Relaxed point defects in W (Pm-3n)

Each is one defect in a periodic cell, named by the atoms that it adds and removes. Nearby atoms may have rearranged, and its site needn't be the most stable one. Unless it was free, the lattice is the bulk crystal's, which may come from another functional.

Cr in place of one W atom (CrW63), relaxed in PBEsol:
64
Lattice="10.0652 0 0 0 10.0652 0 0 0 10.0652" pbc="T T T"
Cr 0 0 0
W 5.033 0 0
W 2.482 1.251 0
W 7.584 1.251 0
W 2.512 3.772 0
W 7.553 3.772 0
W 0 5.033 0
W 5.033 5.033 0
W 2.512 6.293 0
W 7.553 6.293 0
W 2.482 8.814 0
W 7.584 8.814 0
W 0 2.482 1.251
W 5.033 2.513 1.256
W 0 7.584 1.251
W 5.033 7.552 1.256
W 1.251 0 2.482
W 3.772 0 2.512
W 6.293 0 2.512
W 8.814 0 2.482
W 2.514 2.514 2.514
W 7.551 2.514 2.514
W 1.256 5.033 2.513
W 3.774 5.033 2.516
W 6.291 5.033 2.516
W 8.809 5.033 2.513
W 2.514 7.551 2.514
W 7.551 7.551 2.514
W 0 2.512 3.772
W 5.033 2.516 3.774
W 5.033 7.549 3.774
W 0 7.553 3.772
W 0 0 5.033
W 5.033 0 5.033
W 2.513 1.256 5.033
W 7.552 1.256 5.033
W 2.516 3.774 5.033
W 7.549 3.774 5.033
W 0 5.033 5.033
W 5.033 5.033 5.033
W 2.516 6.291 5.033
W 7.549 6.291 5.033
W 2.513 8.809 5.033
W 7.552 8.809 5.033
W 0 2.512 6.293
W 5.033 2.516 6.291
W 5.033 7.549 6.291
W 0 7.553 6.293
W 3.774 5.033 7.549
W 6.291 5.033 7.549
W 1.251 0 7.584
W 3.772 0 7.553
W 6.293 0 7.553
W 8.814 0 7.584
W 2.514 2.514 7.551
W 7.551 2.514 7.551
W 1.256 5.033 7.552
W 8.809 5.033 7.552
W 2.514 7.551 7.551
W 7.551 7.551 7.551
W 0 2.482 8.814
W 5.033 2.513 8.809
W 0 7.584 8.814
W 5.033 7.552 8.809
